Relaxed structures from a DFT study of an adatom of F on free-standing monolayer 2H-MoSe2

They can include metastable forms and reference structures, such as a clean host or a free molecule. Learned potentials proposed many of the starting structures, and made any amorphous part.

A slab (FMo36Se72, charge +2, net moment 1 μB), relaxed in r2SCAN+rVV10:
109
Lattice="19.822 0 0 -9.911 17.1663 0 0 0 19" pbc="T T F"
Se 0.015 1.933 7.091
Se 3.313 1.91 7.109
Se 6.61 1.908 7.101
Se 9.91 1.911 7.104
Se 13.21 1.909 7.111
Se 16.502 1.93 7.093
Se -1.65 4.767 7.109
Se 1.657 4.777 7.1
Se 4.961 4.773 7.103
Se 8.263 4.767 7.103
Se 11.558 4.769 7.104
Se 14.861 4.779 7.105
Se -3.306 7.629 7.104
Se 0.001 7.633 7.105
Se 3.307 7.629 7.104
Se 6.607 7.626 7.106
Se 9.912 7.629 7.104
Se 13.217 7.628 7.104
Se -4.954 10.492 7.104
Se -1.649 10.489 7.105
Se 1.651 10.49 7.107
Se 4.952 10.484 7.105
Se 8.261 10.482 7.116
Se 11.565 10.48 7.105
Se -6.606 13.35 7.113
Se -3.303 13.35 7.104
Se 3.306 13.35 7.114
Se 6.593 13.327 7.097
Se 9.925 13.329 7.093
Se 0.001 13.353 7.105
Se -8.232 16.211 7.088
Se -4.943 16.215 7.102
Se -1.649 16.21 7.103
Se 1.64 16.212 7.107
Se 4.928 16.214 7.094
Se 8.261 16.211 7.18
Mo 6.616 0.002 8.763
Mo 9.905 0.005 8.765
Mo 0.096 0.055 8.763
Mo 16.428 0.052 8.767
Mo 1.658 2.877 8.764
Mo 4.964 2.867 8.763
Mo 8.257 2.861 8.764
Mo 11.56 2.863 8.766
Mo 14.863 2.877 8.767
Mo 18.168 2.851 8.765
Mo -3.304 5.723 8.765
Mo 0.006 5.725 8.763
Mo 3.305 5.722 8.764
Mo 6.613 5.72 8.765
Mo 9.91 5.725 8.765
Mo 13.208 5.724 8.765
Mo -4.955 8.586 8.765
Mo -1.655 8.581 8.764
Mo 1.657 8.581 8.765
Mo 4.955 8.583 8.767
Mo 8.259 8.573 8.768
Mo 11.566 8.577 8.767
Mo -3.3 11.443 8.765
Mo 0 11.448 8.766
Mo 3.305 11.437 8.768
Mo 6.596 11.433 8.771
Mo 9.926 11.44 8.77
Mo 13.212 11.434 8.766
Mo 8.26 14.197 8.769
Mo -4.948 14.312 8.764
Mo -1.654 14.303 8.765
Mo 1.65 14.306 8.768
Mo 4.963 14.313 8.769
Mo 11.555 14.311 8.767
Mo -6.596 17.157 8.765
Mo 3.288 17.16 8.769
Se 8.264 16.214 10.15
Se 0.018 1.943 10.436
Se 3.317 1.912 10.419
Se 6.61 1.908 10.425
Se 9.908 1.912 10.426
Se 13.206 1.912 10.425
Se 16.5 1.941 10.439
Se -1.649 4.769 10.42
Se 1.658 4.78 10.427
Se 4.96 4.772 10.424
Se 8.262 4.766 10.426
Se 11.558 4.77 10.426
Se 14.861 4.783 10.427
Se -3.305 7.63 10.425
Se 0 7.632 10.424
Se 3.306 7.627 10.426
Se 6.606 7.623 10.427
Se 9.913 7.627 10.429
Se 13.218 7.628 10.426
Se -4.952 10.492 10.426
Se -1.65 10.488 10.425
Se 1.649 10.488 10.426
Se 4.948 10.479 10.434
Se 8.262 10.477 10.425
Se 11.57 10.476 10.431
Se -6.603 13.35 10.419
Se -3.304 13.349 10.426
Se 3.304 13.349 10.424
Se 6.586 13.321 10.441
Se 9.933 13.323 10.443
Se -0.001 13.353 10.427
Se -8.222 16.21 10.44
Se -4.94 16.215 10.426
Se -1.65 16.211 10.426
Se 1.635 16.212 10.429
Se 4.919 16.213 10.441
F 8.272 16.217 11.912

A slab (FMo36Se72, charge +1), relaxed in r2SCAN+rVV10:
109
Lattice="19.822 0 0 -9.911 17.1663 0 0 0 19" pbc="T T F"
Se 0.015 1.93 7.086
Se 3.311 1.911 7.103
Se 6.611 1.91 7.094
Se 9.909 1.909 7.095
Se 13.209 1.91 7.104
Se 16.504 1.931 7.087
Se -1.651 4.768 7.103
Se 1.659 4.777 7.094
Se 4.96 4.77 7.094
Se 8.26 4.768 7.095
Se 11.559 4.769 7.094
Se 14.86 4.777 7.095
Se -3.304 7.63 7.095
Se 0.001 7.63 7.095
Se 3.305 7.629 7.097
Se 6.609 7.626 7.096
Se 9.91 7.626 7.095
Se 13.214 7.629 7.096
Se -4.955 10.49 7.096
Se -1.651 10.491 7.097
Se 1.653 10.49 7.097
Se 4.951 10.481 7.098
Se 8.26 10.483 7.106
Se 11.567 10.481 7.097
Se 6.594 13.327 7.089
Se 9.925 13.327 7.089
Se -6.607 13.351 7.105
Se -3.302 13.351 7.096
Se 0 13.351 7.097
Se 3.304 13.351 7.107
Se -8.231 16.212 7.087
Se -4.944 16.213 7.095
Se -1.651 16.213 7.096
Se 1.641 16.213 7.097
Se 4.928 16.212 7.088
Se 8.259 16.212 7.171
Mo 6.612 0.003 8.754
Mo 9.908 0.003 8.755
Mo 0.09 0.052 8.759
Mo 16.429 0.052 8.759
Mo 1.655 2.877 8.757
Mo 4.964 2.865 8.755
Mo 8.26 2.862 8.754
Mo 11.556 2.865 8.756
Mo 14.864 2.878 8.758
Mo 18.171 2.852 8.758
Mo 0.007 5.724 8.755
Mo 3.309 5.723 8.754
Mo 6.609 5.721 8.754
Mo 9.911 5.721 8.754
Mo 13.21 5.723 8.754
Mo 16.513 5.724 8.755
Mo -4.955 8.583 8.754
Mo -1.651 8.582 8.754
Mo 1.653 8.583 8.755
Mo 4.957 8.578 8.756
Mo 8.26 8.574 8.757
Mo 11.562 8.578 8.756
Mo -3.304 11.445 8.754
Mo 0.002 11.444 8.755
Mo 3.305 11.437 8.758
Mo 6.595 11.433 8.761
Mo 9.925 11.433 8.76
Mo 13.214 11.438 8.757
Mo 8.26 14.202 8.761
Mo -4.95 14.309 8.756
Mo -1.651 14.305 8.755
Mo 1.647 14.309 8.758
Mo 4.964 14.31 8.76
Mo 11.556 14.31 8.759
Mo -6.591 17.16 8.758
Mo 3.288 17.16 8.76
Se 8.26 16.214 10.144
Se 0.018 1.943 10.428
Se 3.316 1.914 10.411
Se 6.612 1.91 10.414
Se 9.907 1.91 10.414
Se 13.204 1.914 10.412
Se 16.501 1.943 10.428
Se -1.651 4.772 10.409
Se 1.66 4.782 10.416
Se 4.96 4.77 10.414
Se 8.26 4.768 10.412
Se 11.559 4.771 10.414
Se 14.859 4.783 10.417
Se -3.303 7.631 10.413
Se 0 7.631 10.413
Se 3.304 7.628 10.413
Se 6.608 7.624 10.416
Se 9.912 7.624 10.415
Se 13.215 7.629 10.413
Se -4.953 10.489 10.414
Se -1.652 10.49 10.411
Se 1.65 10.489 10.415
Se 4.948 10.476 10.42
Se 8.26 10.477 10.414
Se 11.572 10.476 10.419
Se -6.604 13.35 10.41
Se 3.301 13.35 10.412
Se 6.587 13.319 10.431
Se 9.933 13.319 10.43
Se -3.302 13.35 10.414
Se -0.002 13.35 10.415
Se -8.219 16.211 10.429
Se -4.939 16.212 10.417
Se -1.652 16.213 10.413
Se 1.636 16.212 10.419
Se 4.917 16.211 10.43
F 8.257 16.213 11.914

A slab (FMo36Se72, net moment 1 μB), relaxed in r2SCAN+rVV10:
109
Lattice="19.822 0 0 -9.911 17.1663 0 0 0 19" pbc="T T F"
Se 0.002 1.904 6.996
Se 3.302 1.909 6.989
Se 6.607 1.908 6.986
Se 9.91 1.908 6.985
Se 13.214 1.909 6.983
Se 16.517 1.915 6.979
Se -1.65 4.765 6.992
Se 1.652 4.767 6.991
Se 4.955 4.769 6.987
Se 8.258 4.769 6.986
Se 11.562 4.77 6.985
Se 14.866 4.773 6.984
Se -3.302 7.629 6.987
Se 0.001 7.628 6.989
Se 3.304 7.629 6.989
Se 6.606 7.629 6.987
Se 9.909 7.629 6.985
Se 13.215 7.63 6.985
Se -4.954 10.49 6.987
Se -1.651 10.49 6.988
Se 1.653 10.49 6.989
Se 4.956 10.491 6.99
Se 8.257 10.491 6.987
Se 11.566 10.489 6.984
Se -3.302 13.35 6.987
Se -6.606 13.351 6.988
Se 0.001 13.351 6.987
Se 3.307 13.352 6.991
Se 6.611 13.353 6.994
Se 9.914 13.352 6.987
Se -8.258 16.21 6.987
Se -4.952 16.21 6.985
Se -1.652 16.211 6.986
Se 1.648 16.212 6.984
Se 4.95 16.211 6.979
Se 8.263 16.212 7.003
Mo 6.608 0 8.643
Mo 9.91 0 8.642
Mo 13.209 0 8.64
Mo 16.498 0.013 8.631
Mo 4.956 2.861 8.644
Mo 8.259 2.861 8.643
Mo 11.562 2.862 8.641
Mo 14.864 2.867 8.64
Mo -3.305 5.722 8.645
Mo 0.001 5.722 8.648
Mo 3.304 5.721 8.646
Mo 6.607 5.722 8.644
Mo 9.911 5.722 8.643
Mo 13.214 5.723 8.642
Mo -4.955 8.583 8.644
Mo -1.651 8.582 8.646
Mo 1.652 8.583 8.646
Mo 4.956 8.583 8.646
Mo 8.258 8.582 8.643
Mo 11.563 8.582 8.642
Mo -6.606 11.442 8.643
Mo -3.303 11.443 8.645
Mo 0.001 11.444 8.645
Mo 3.304 11.444 8.646
Mo 6.607 11.446 8.649
Mo 9.916 11.44 8.64
Mo -8.257 14.304 8.646
Mo -4.953 14.304 8.644
Mo -1.651 14.305 8.644
Mo 1.652 14.306 8.644
Mo 4.959 14.307 8.649
Mo -6.601 17.164 8.642
Mo -1.651 2.857 8.651
Mo 1.651 2.862 8.651
Mo 8.27 14.296 8.659
Mo -9.896 17.161 8.66
Se 0.002 1.913 10.314
Se 3.308 1.904 10.303
Se 6.608 1.907 10.301
Se 9.911 1.908 10.3
Se 13.213 1.909 10.297
Se 16.511 1.915 10.3
Se -1.653 4.769 10.304
Se 1.653 4.771 10.306
Se 4.957 4.768 10.303
Se 8.26 4.768 10.3
Se 11.562 4.769 10.3
Se 14.863 4.771 10.301
Se -3.304 7.629 10.302
Se 0 7.63 10.304
Se 3.304 7.629 10.303
Se 6.608 7.629 10.302
Se 9.911 7.629 10.3
Se 13.213 7.63 10.3
Se -4.955 10.49 10.302
Se -1.651 10.49 10.302
Se 1.652 10.491 10.304
Se 4.955 10.489 10.304
Se 8.263 10.489 10.302
Se 11.565 10.487 10.3
Se -6.604 13.349 10.302
Se 6.604 13.349 10.312
Se 9.924 13.334 10.306
Se -3.302 13.351 10.302
Se 0.001 13.352 10.302
Se 3.304 13.353 10.303
Se -8.236 16.209 10.307
Se -4.951 16.211 10.301
Se -1.652 16.213 10.3
Se 1.649 16.214 10.3
Se 4.946 16.216 10.298
Se 8.296 16.191 10.286
F 9.122 15.722 12.021

A slab (FMo36Se72, net moment 1 μB), relaxed in r2SCAN+rVV10:
109
Lattice="19.822 0 0 -9.911 17.1663 0 0 0 19" pbc="T T F"
Se 0 1.915 6.982
Se 3.302 1.917 6.978
Se 6.607 1.912 6.979
Se 9.911 1.911 6.979
Se 13.216 1.912 6.979
Se 16.52 1.917 6.978
Se -1.651 4.778 6.979
Se 1.651 4.778 6.98
Se 4.954 4.776 6.978
Se 8.259 4.773 6.976
Se 11.564 4.773 6.976
Se 14.868 4.776 6.978
Se -3.303 7.64 6.982
Se 0 7.64 6.983
Se 3.303 7.64 6.982
Se 6.604 7.635 6.978
Se 9.911 7.635 6.977
Se 13.218 7.635 6.978
Se -4.957 10.502 6.989
Se -1.652 10.501 6.986
Se 1.653 10.501 6.986
Se 4.958 10.502 6.989
Se 8.254 10.493 6.977
Se 11.568 10.493 6.977
Se -6.61 13.361 6.995
Se -3.305 13.359 6.989
Se 0 13.359 6.987
Se 3.306 13.359 6.989
Se 6.611 13.361 6.995
Se 9.911 13.361 7.004
Se -8.261 16.22 6.985
Se -4.957 16.216 6.986
Se -1.652 16.218 6.983
Se 1.653 16.218 6.983
Se 4.957 16.216 6.985
Se 8.262 16.22 6.985
Mo 0 0.01 8.643
Mo 3.304 0.014 8.638
Mo 6.608 0.007 8.639
Mo 9.911 0.006 8.639
Mo 13.215 0.007 8.639
Mo 16.519 0.014 8.638
Mo -1.652 2.872 8.637
Mo 1.652 2.872 8.637
Mo 4.956 2.869 8.635
Mo 8.259 2.867 8.634
Mo 11.563 2.867 8.634
Mo 14.867 2.869 8.635
Mo -3.303 5.731 8.637
Mo 0 5.732 8.638
Mo 3.304 5.731 8.637
Mo 6.607 5.727 8.634
Mo 9.911 5.726 8.633
Mo 13.216 5.727 8.634
Mo -4.956 8.589 8.64
Mo -1.652 8.592 8.641
Mo 1.652 8.592 8.641
Mo 4.957 8.589 8.64
Mo 8.256 8.584 8.636
Mo 11.567 8.584 8.636
Mo 9.911 11.424 8.63
Mo -6.611 11.453 8.649
Mo -3.303 11.453 8.645
Mo 0 11.452 8.644
Mo 3.304 11.453 8.645
Mo 6.612 11.453 8.649
Mo -4.956 14.311 8.649
Mo -1.652 14.313 8.644
Mo 1.652 14.313 8.644
Mo 4.957 14.311 8.648
Mo -8.256 14.327 8.66
Mo 8.257 14.327 8.66
Se 0 1.92 10.297
Se 3.305 1.921 10.295
Se 6.607 1.916 10.293
Se 9.911 1.916 10.293
Se 13.215 1.916 10.293
Se 16.518 1.921 10.295
Se -1.652 4.778 10.295
Se 1.652 4.778 10.295
Se 4.956 4.775 10.292
Se 8.26 4.774 10.291
Se 11.563 4.774 10.291
Se 14.867 4.775 10.292
Se -3.304 7.636 10.296
Se 0 7.637 10.297
Se 3.304 7.636 10.296
Se 6.607 7.63 10.295
Se 9.911 7.63 10.291
Se 13.216 7.63 10.295
Se -4.956 10.495 10.301
Se -1.651 10.497 10.301
Se 1.652 10.497 10.301
Se 4.956 10.495 10.301
Se 8.257 10.484 10.298
Se 11.565 10.484 10.298
Se -6.602 13.356 10.312
Se -3.301 13.359 10.304
Se 0 13.36 10.301
Se 3.302 13.359 10.304
Se 6.603 13.356 10.312
Se 9.911 13.4 10.286
Se -8.25 16.242 10.305
Se -4.956 16.225 10.299
Se -1.652 16.222 10.298
Se 1.652 16.222 10.298
Se 4.957 16.225 10.299
Se 8.251 16.242 10.305
F 9.911 14.345 12.024

A slab (FMo36Se72, charge +1), relaxed in HSE06:
109
Lattice="19.6876 0 0 -9.8438 17.05 0 0 0 19" pbc="T T F"
Se 0.015 1.916 7.1
Se 3.286 1.897 7.113
Se 6.565 1.897 7.1
Se 9.841 1.897 7.1
Se 13.12 1.897 7.113
Se 16.391 1.917 7.1
Se -1.641 4.733 7.114
Se 1.646 4.745 7.103
Se 4.925 4.737 7.1
Se 8.203 4.736 7.1
Se 11.481 4.737 7.1
Se 14.76 4.745 7.102
Se -3.281 7.578 7.102
Se 0 7.578 7.102
Se 3.281 7.577 7.102
Se 6.563 7.575 7.1
Se 9.843 7.575 7.1
Se 13.125 7.578 7.102
Se -4.922 10.419 7.102
Se -1.641 10.419 7.103
Se 1.641 10.419 7.102
Se 4.917 10.41 7.102
Se 8.203 10.413 7.113
Se 11.489 10.41 7.102
Se 6.551 13.237 7.099
Se 9.855 13.237 7.1
Se -6.565 13.263 7.114
Se -3.281 13.261 7.102
Se 0 13.261 7.102
Se 3.284 13.262 7.114
Se -8.177 16.105 7.1
Se -4.911 16.103 7.103
Se -1.641 16.103 7.102
Se 1.63 16.103 7.102
Se 4.895 16.105 7.099
Se 8.203 16.103 7.197
Mo 6.566 0.003 8.754
Mo 9.84 0.003 8.753
Mo 0.093 0.054 8.77
Mo 16.313 0.054 8.769
Mo 4.929 2.846 8.755
Mo 8.203 2.842 8.752
Mo 11.477 2.846 8.754
Mo 18.047 2.83 8.764
Mo 1.643 2.86 8.761
Mo 14.763 2.86 8.761
Mo 0.006 5.686 8.757
Mo 3.286 5.685 8.754
Mo 6.563 5.683 8.752
Mo 9.843 5.683 8.752
Mo 13.121 5.685 8.754
Mo 16.4 5.686 8.756
Mo -4.921 8.525 8.753
Mo -1.641 8.524 8.753
Mo 1.64 8.525 8.753
Mo 4.923 8.52 8.753
Mo 8.203 8.516 8.754
Mo 11.484 8.52 8.754
Mo -3.282 11.367 8.753
Mo 0.001 11.367 8.753
Mo 3.282 11.359 8.756
Mo 6.547 11.355 8.761
Mo 9.859 11.356 8.761
Mo 13.124 11.36 8.756
Mo 8.203 14.101 8.77
Mo -4.916 14.212 8.756
Mo -1.641 14.208 8.753
Mo 1.635 14.212 8.756
Mo 4.932 14.214 8.763
Mo 11.475 14.214 8.763
Mo -6.545 17.042 8.761
Mo 3.264 17.042 8.76
Se 8.202 16.103 10.152
Se 0.021 1.935 10.429
Se 3.295 1.902 10.406
Se 6.568 1.897 10.406
Se 9.839 1.897 10.406
Se 13.111 1.902 10.405
Se 16.385 1.935 10.428
Se -1.641 4.741 10.404
Se 4.927 4.739 10.406
Se 8.203 4.736 10.402
Se 11.48 4.739 10.406
Se 1.65 4.753 10.412
Se 14.757 4.753 10.411
Se -3.281 7.581 10.406
Se 0 7.581 10.406
Se 3.282 7.578 10.405
Se 6.563 7.572 10.406
Se 9.844 7.572 10.406
Se 13.125 7.578 10.404
Se -4.919 10.418 10.406
Se -1.641 10.419 10.403
Se 1.638 10.418 10.406
Se 4.912 10.403 10.411
Se 8.203 10.404 10.405
Se 11.495 10.403 10.411
Se 6.538 13.223 10.428
Se 9.868 13.223 10.428
Se -6.558 13.259 10.403
Se -3.279 13.26 10.406
Se -0.003 13.26 10.406
Se 3.277 13.258 10.403
Se -8.158 16.101 10.428
Se -4.903 16.102 10.412
Se -1.641 16.103 10.404
Se 1.621 16.102 10.411
Se 4.876 16.101 10.428
F 8.2 16.101 11.901

A slab (FMo36Se72, net moment 1 μB), relaxed in HSE06:
109
Lattice="19.6876 0 0 -9.8438 17.05 0 0 0 19" pbc="T T F"
Se 0.002 1.888 6.999
Se 3.278 1.895 6.988
Se 6.56 1.895 6.98
Se 9.842 1.895 6.977
Se 13.125 1.895 6.978
Se 16.406 1.901 6.978
Se -1.637 4.731 6.99
Se 1.641 4.733 6.99
Se 4.921 4.736 6.984
Se 8.201 4.737 6.979
Se 11.483 4.738 6.976
Se 14.767 4.74 6.978
Se -3.277 7.576 6.982
Se 0.003 7.575 6.986
Se 3.283 7.577 6.987
Se 6.562 7.579 6.984
Se 9.843 7.58 6.98
Se 13.127 7.579 6.978
Se -4.919 10.419 6.981
Se -1.637 10.417 6.983
Se 1.645 10.418 6.986
Se 4.925 10.42 6.99
Se 8.202 10.422 6.988
Se 11.488 10.419 6.98
Se -6.561 13.261 6.985
Se -3.279 13.259 6.981
Se 0.003 13.259 6.982
Se 3.288 13.261 6.99
Se 6.569 13.263 6.999
Se 9.846 13.263 6.99
Se -8.203 16.1 6.99
Se -4.92 16.1 6.981
Se -1.641 16.101 6.979
Se 1.638 16.1 6.978
Se 4.916 16.1 6.978
Se 8.207 16.101 7.013
Mo 6.564 -0.001 8.629
Mo 9.843 0 8.627
Mo 13.118 -0.001 8.629
Mo 16.382 0.014 8.625
Mo 1.64 2.842 8.643
Mo 4.923 2.842 8.634
Mo 8.203 2.842 8.628
Mo 11.482 2.843 8.626
Mo 14.763 2.848 8.629
Mo 18.047 2.838 8.643
Mo -3.282 5.683 8.633
Mo 0.002 5.683 8.639
Mo 3.283 5.682 8.637
Mo 6.563 5.683 8.632
Mo 9.844 5.684 8.628
Mo 13.125 5.685 8.627
Mo -4.92 8.524 8.63
Mo -1.638 8.524 8.634
Mo 1.642 8.524 8.637
Mo 4.924 8.524 8.637
Mo 8.204 8.525 8.633
Mo 11.486 8.524 8.629
Mo -6.559 11.364 8.632
Mo -3.278 11.365 8.632
Mo 0.003 11.366 8.634
Mo 3.283 11.365 8.638
Mo 6.563 11.367 8.643
Mo 9.851 11.363 8.634
Mo -8.199 14.206 8.64
Mo -4.917 14.207 8.632
Mo -1.638 14.207 8.63
Mo 1.641 14.209 8.633
Mo 4.926 14.211 8.643
Mo -6.555 17.046 8.634
Mo 8.216 14.196 8.659
Mo -9.827 17.046 8.659
Se 0.002 1.903 10.3
Se 3.287 1.891 10.287
Se 6.565 1.893 10.28
Se 9.844 1.895 10.277
Se 13.12 1.897 10.276
Se 16.395 1.905 10.285
Se -1.643 4.738 10.287
Se 1.643 4.738 10.29
Se 4.925 4.735 10.285
Se 8.205 4.735 10.279
Se 11.484 4.736 10.277
Se 14.762 4.74 10.28
Se -3.281 7.577 10.282
Se 0 7.578 10.287
Se 3.283 7.577 10.287
Se 6.565 7.576 10.285
Se 9.846 7.576 10.28
Se 13.126 7.577 10.279
Se -4.918 10.417 10.282
Se -1.639 10.419 10.283
Se 1.641 10.419 10.287
Se 4.921 10.416 10.29
Se 8.209 10.416 10.287
Se 11.491 10.414 10.283
Se 9.862 13.24 10.295
Se -6.555 13.257 10.285
Se -3.277 13.259 10.282
Se 0.001 13.261 10.282
Se 3.279 13.262 10.287
Se 6.556 13.255 10.3
Se -8.175 16.098 10.295
Se -4.914 16.1 10.283
Se -1.639 16.103 10.279
Se 1.636 16.105 10.281
Se 4.907 16.107 10.285
Se 8.237 16.083 10.28
F 9.005 15.64 12.024

A slab (FMo36Se72, charge -1), relaxed in r2SCAN+rVV10:
109
Lattice="19.822 0 0 -9.911 17.1663 0 0 0 19" pbc="T T F"
Se 0 1.903 7.006
Se 3.297 1.911 6.995
Se 6.605 1.905 7.001
Se 9.911 1.905 7.002
Se 13.218 1.905 7.001
Se 16.525 1.912 6.995
Se -1.648 4.768 7.007
Se 1.649 4.768 7.007
Se 4.952 4.77 7.004
Se 8.257 4.769 7.002
Se 11.565 4.769 7.002
Se 14.87 4.77 7.003
Se -3.301 7.63 7.008
Se 0 7.63 7.011
Se 3.301 7.631 7.009
Se 6.604 7.631 7.003
Se 9.911 7.632 7
Se 13.219 7.631 7.003
Se -4.953 10.493 7.007
Se -1.65 10.489 7.011
Se 1.651 10.49 7.011
Se 4.954 10.493 7.007
Se 8.252 10.494 6.995
Se 11.571 10.494 6.995
Se -3.304 13.348 7.007
Se 0 13.348 7.009
Se 3.305 13.348 7.008
Se -6.61 13.353 7.006
Se 6.611 13.353 7.006
Se 9.911 13.361 6.997
Se -8.267 16.207 6.997
Se -4.955 16.204 6.995
Se -1.651 16.208 7.004
Se 1.652 16.208 7.004
Se 4.955 16.204 6.996
Se 8.268 16.207 6.997
Mo 9.911 11.451 8.638
Mo -6.613 17.163 8.639
Mo 6.613 17.163 8.639
Mo -1.649 2.86 8.661
Mo 1.65 2.859 8.661
Mo 4.952 2.86 8.655
Mo 8.258 2.86 8.657
Mo 11.564 2.86 8.657
Mo 14.871 2.86 8.655
Mo -3.301 5.722 8.663
Mo 0 5.723 8.666
Mo 3.302 5.722 8.663
Mo 6.605 5.723 8.659
Mo 9.911 5.723 8.657
Mo 13.217 5.723 8.659
Mo -4.954 8.584 8.663
Mo -1.651 8.583 8.667
Mo 1.651 8.583 8.667
Mo 4.954 8.584 8.663
Mo 8.258 8.587 8.654
Mo 11.564 8.587 8.654
Mo -6.607 11.446 8.66
Mo -3.302 11.443 8.666
Mo 0 11.443 8.668
Mo 3.303 11.443 8.666
Mo 6.607 11.446 8.66
Mo -4.957 14.303 8.661
Mo -1.652 14.303 8.663
Mo 1.653 14.303 8.663
Mo 4.958 14.303 8.661
Mo 8.269 14.31 8.666
Mo 11.553 14.31 8.665
Mo -3.306 17.163 8.655
Mo 0 17.163 8.659
Mo 3.307 17.163 8.655
Mo 9.911 17.155 8.665
Se 0.001 1.897 10.32
Se 3.298 1.893 10.31
Se 6.603 1.904 10.311
Se 9.911 1.907 10.313
Se 13.22 1.904 10.31
Se 16.525 1.893 10.31
Se -1.651 4.763 10.32
Se 1.652 4.763 10.32
Se 4.954 4.764 10.316
Se 8.259 4.768 10.313
Se 11.563 4.768 10.313
Se 14.868 4.764 10.315
Se -3.305 7.628 10.321
Se 0 7.628 10.324
Se 3.305 7.628 10.321
Se 6.611 7.633 10.316
Se 9.911 7.635 10.31
Se 13.212 7.633 10.315
Se -4.959 10.493 10.32
Se -1.652 10.49 10.324
Se 1.653 10.49 10.324
Se 4.96 10.493 10.32
Se 8.269 10.503 10.31
Se 11.554 10.503 10.31
Se -6.616 13.356 10.319
Se -3.308 13.353 10.32
Se 0 13.353 10.321
Se 3.308 13.353 10.32
Se 6.617 13.356 10.32
Se 9.911 13.365 10.333
Se -8.271 16.206 10.333
Se -4.971 16.214 10.31
Se -1.656 16.213 10.316
Se 1.657 16.213 10.316
Se 4.971 16.214 10.31
Se 8.271 16.206 10.333
F 9.91 15.253 12.005

A slab (FMo36Se72, charge -1), relaxed in HSE06:
109
Lattice="19.6876 0 0 -9.8438 17.05 0 0 0 19" pbc="T T F"
Se 0 1.89 7.008
Se 3.275 1.898 6.997
Se 6.56 1.893 7.003
Se 9.844 1.892 7.005
Se 13.128 1.893 7.003
Se 16.413 1.899 6.997
Se -1.638 4.736 7.008
Se 1.638 4.736 7.008
Se 4.919 4.738 7.005
Se 8.202 4.737 7.005
Se 11.486 4.737 7.005
Se 14.769 4.738 7.005
Se -3.279 7.579 7.01
Se 0 7.579 7.011
Se 3.279 7.579 7.01
Se 6.56 7.58 7.005
Se 9.844 7.581 7.003
Se 13.128 7.58 7.005
Se -4.92 10.422 7.009
Se -1.639 10.419 7.011
Se 1.64 10.419 7.011
Se 4.92 10.422 7.009
Se 8.197 10.423 6.997
Se 11.492 10.423 6.997
Se -6.566 13.264 7.008
Se -3.282 13.258 7.009
Se 0 13.258 7.01
Se 3.283 13.258 7.009
Se 6.567 13.264 7.008
Se 9.844 13.272 7.001
Se -8.212 16.097 7
Se -4.921 16.095 6.997
Se -1.641 16.099 7.005
Se 1.641 16.099 7.005
Se 4.922 16.095 6.998
Se 8.212 16.097 7
Mo 4.918 2.84 8.65
Mo 14.769 2.84 8.65
Mo 9.844 11.374 8.635
Mo -6.569 17.046 8.635
Mo 6.569 17.046 8.635
Mo -1.638 2.841 8.655
Mo 1.638 2.841 8.655
Mo 8.202 2.841 8.652
Mo 11.486 2.841 8.652
Mo -3.279 5.684 8.657
Mo 0 5.685 8.659
Mo 3.28 5.684 8.657
Mo 6.561 5.684 8.654
Mo 9.844 5.685 8.653
Mo 13.127 5.684 8.654
Mo -4.92 8.526 8.657
Mo -1.64 8.525 8.661
Mo 1.64 8.525 8.661
Mo 4.921 8.526 8.657
Mo 8.202 8.529 8.65
Mo 11.486 8.529 8.65
Mo -6.562 11.369 8.655
Mo -3.28 11.366 8.66
Mo 0 11.366 8.661
Mo 3.28 11.366 8.66
Mo 6.563 11.369 8.655
Mo -4.923 14.207 8.655
Mo -1.641 14.206 8.657
Mo 1.641 14.207 8.657
Mo 4.924 14.207 8.655
Mo 8.212 14.214 8.662
Mo 11.475 14.214 8.662
Mo -3.284 17.047 8.65
Mo 0 17.048 8.655
Mo 3.284 17.047 8.65
Mo 9.844 17.039 8.661
Se 0 1.886 10.307
Se 3.275 1.88 10.298
Se 6.557 1.892 10.299
Se 9.844 1.894 10.302
Se 13.13 1.892 10.299
Se 16.412 1.88 10.298
Se -1.64 4.732 10.307
Se 1.64 4.732 10.307
Se 4.921 4.732 10.303
Se 8.203 4.736 10.302
Se 11.485 4.736 10.302
Se 14.768 4.732 10.303
Se -3.282 7.577 10.308
Se 0 7.577 10.311
Se 3.283 7.577 10.308
Se 6.566 7.581 10.303
Se 9.844 7.584 10.299
Se 13.122 7.581 10.303
Se -4.925 10.422 10.307
Se -1.641 10.42 10.311
Se 1.641 10.42 10.311
Se 4.926 10.422 10.307
Se 8.213 10.432 10.298
Se 11.475 10.432 10.298
Se -6.569 13.265 10.307
Se -3.285 13.263 10.307
Se 0 13.262 10.308
Se 3.285 13.263 10.307
Se 6.57 13.265 10.307
Se 9.844 13.274 10.323
Se -8.214 16.097 10.322
Se -4.937 16.105 10.298
Se -1.645 16.103 10.303
Se 1.645 16.103 10.304
Se 4.938 16.105 10.298
Se 8.214 16.097 10.323
F 9.842 15.153 12.003
